Relaxed structures: Fm-3m Cs2SnCl6(110) on F-43m GaSb(110)

1 cell of Cs2SnCl6(110) on 3 of GaSb(110), with [1-10] along [1-1-2]; the film is strained by +2.9% and +2.9% in the plane and −1.2% along its normal. The learned potential PET-MAD placed the film on the substrate, for up to three pairs of terminations. DFT then relaxed up to 6 Å on each side of the interface, with the rest of the substrate held and the rest of the film rigid, and the same atoms of each slab alone.

The interface (30 Cl, 10 Cs, 33 Ga, 33 Sb and 5 Sn atoms), relaxed in r2SCAN+rVV10:
111
Lattice="4.3202 6.1097 0 -8.6404 6.1097 0 0 0 56" pbc="T T F"
Sb -2.166 1.736 7.048
Sb -6.486 7.846 7.048
Sb -2.166 7.846 7.048
Ga -0.007 0.458 7.828
Ga -4.328 6.568 7.828
Ga -0.007 6.568 7.828
Ga -2.155 3.026 9.386
Ga -6.476 9.136 9.386
Ga -2.156 9.136 9.386
Sb -4.317 4.568 9.514
Sb 0.003 4.568 9.514
Sb -4.317 10.677 9.514
Sb -2.157 1.552 11.621
Sb -6.477 7.662 11.621
Sb -2.157 7.662 11.621
Ga 0.003 0.015 11.657
Ga -4.317 6.124 11.657
Ga 0.003 6.124 11.657
Ga -2.16 3.055 13.802
Ga 2.16 3.055 13.802
Sb -4.32 4.582 13.802
Sb 0 4.582 13.802
Ga -2.16 9.165 13.802
Sb -4.32 10.692 13.802
Ga 0 0 15.962
Sb -2.16 1.527 15.962
Ga -4.32 6.11 15.962
Ga 0 6.11 15.962
Sb -6.48 7.637 15.962
Sb -2.16 7.637 15.962
Ga -2.16 3.055 18.122
Ga 2.16 3.055 18.122
Sb -4.32 4.582 18.122
Sb 0 4.582 18.122
Ga -2.16 9.165 18.122
Sb -4.32 10.692 18.122
Ga 0 0 20.283
Sb -2.16 1.527 20.283
Ga -4.32 6.11 20.283
Ga 0 6.11 20.283
Sb -6.48 7.637 20.283
Sb -2.16 7.637 20.283
Ga -2.16 3.055 22.443
Ga 2.16 3.055 22.443
Sb -4.32 4.582 22.443
Sb 0 4.582 22.443
Ga -2.16 9.165 22.443
Sb -4.32 10.692 22.443
Sb 2.169 7.588 24.534
Ga -8.604 6.091 24.618
Ga -4.326 6.109 24.601
Ga -0.023 6.101 24.606
Sb -6.471 7.662 24.628
Sb -2.168 7.659 24.647
Ga -2.158 3.065 26.61
Sb -4.348 4.531 26.747
Sb 0.008 4.545 26.744
Sb -4.334 10.71 26.809
Ga -6.466 9.116 26.855
Ga -2.206 9.092 26.905
Ga -4.248 6.509 28.461
Sb 2.161 7.495 28.629
Ga -0.176 6.187 28.805
Ga -8.408 6.209 28.936
Sb -6.38 7.851 29.171
Sb -2.158 7.848 29.275
Cl -2.63 3.177 30.227
Cl 0.224 5.009 30.753
Cl -4.226 11.164 30.859
Sn 1.727 7.078 32.66
Cs 1.696 2.507 32.9
Cl -0.398 8.373 32.934
Cs -2.473 5.452 32.964
Cl -1.439 2.397 34.484
Cl 0.924 5.471 34.472
Cl -5.757 5.636 34.676
Cl -3.766 8.475 34.674
Cl -2.739 5.636 36.426
Sn -4.749 7.052 36.428
Cl -6.754 8.461 36.447
Cs -0.369 8.545 36.386
Cs -4.728 11.64 36.447
Cl -5.742 5.615 38.142
Cl -3.726 8.469 38.14
Cl -1.563 2.356 38.288
Cl 0.738 5.619 38.286
Cs 1.727 2.474 40.012
Cs -2.556 5.503 40.012
Cl 3.754 5.615 40.012
Sn 1.746 7.042 40.012
Cl -0.26 8.47 40.01
Cl -1.566 2.359 41.735
Cl 0.739 5.615 41.736
Cl -5.743 5.619 41.88
Cl -3.723 8.465 41.882
Cl -2.729 5.619 43.599
Sn -4.734 7.042 43.607
Cl -6.739 8.464 43.601
Cs -0.425 8.581 43.605
Cs -4.717 11.614 43.607
Cl -1.574 2.332 45.44
Cl -5.728 5.635 45.361
Cl 0.753 5.633 45.44
Cl -3.738 8.447 45.361
Cs 1.593 2.571 47.142
Cs -2.412 5.4 47.13
Cl 3.75 5.616 47.171
Sn 1.747 7.037 47.226
Cl -0.255 8.458 47.166
Cl -1.552 2.375 48.883
Cl 0.721 5.591 48.88

The strained slab of Fm-3m Cs2SnCl6(110) alone (30 Cl, 10 Cs and 5 Sn atoms), relaxed in r2SCAN+rVV10:
45
Lattice="4.3202 6.1097 0 -8.6404 6.1097 0 0 0 32" pbc="T T F"
Cl -1.552 2.368 7.143
Cl 0.708 5.571 7.144
Sn 1.739 7.024 8.79
Cs 1.573 2.564 8.9
Cs -2.413 5.378 8.905
Cl 3.744 5.603 8.859
Cl -0.265 8.445 8.86
Cl -1.584 2.321 10.586
Cl 0.744 5.62 10.588
Cl -5.737 5.62 10.655
Cl -3.746 8.435 10.654
Cl -2.735 5.609 12.418
Sn -4.742 7.028 12.406
Cl -6.748 8.447 12.417
Cs -0.437 8.569 12.409
Cs -4.722 11.601 12.409
Cl -5.749 5.603 14.131
Cl -3.733 8.456 14.129
Cl -1.571 2.343 14.277
Cl 0.73 5.606 14.275
Cs 1.72 2.461 16
Cs -2.564 5.49 16
Cl 3.747 5.602 16.001
Sn 1.738 7.029 16.001
Cl -0.268 8.457 15.999
Cl -1.573 2.346 17.724
Cl 0.731 5.603 17.725
Cl -5.75 5.606 17.869
Cl -3.731 8.453 17.871
Cl -2.737 5.606 19.587
Sn -4.741 7.029 19.596
Cl -6.747 8.451 19.59
Cs -0.433 8.569 19.594
Cs -4.724 11.602 19.596
Cl -3.745 8.434 21.349
Cl -1.582 2.319 21.428
Cl -5.735 5.623 21.35
Cl 0.745 5.621 21.429
Cs 1.585 2.559 23.131
Cs -2.42 5.387 23.119
Cl 3.742 5.603 23.16
Sn 1.739 7.024 23.215
Cl -0.263 8.446 23.155
Cl -1.559 2.362 24.871
Cl 0.713 5.578 24.869
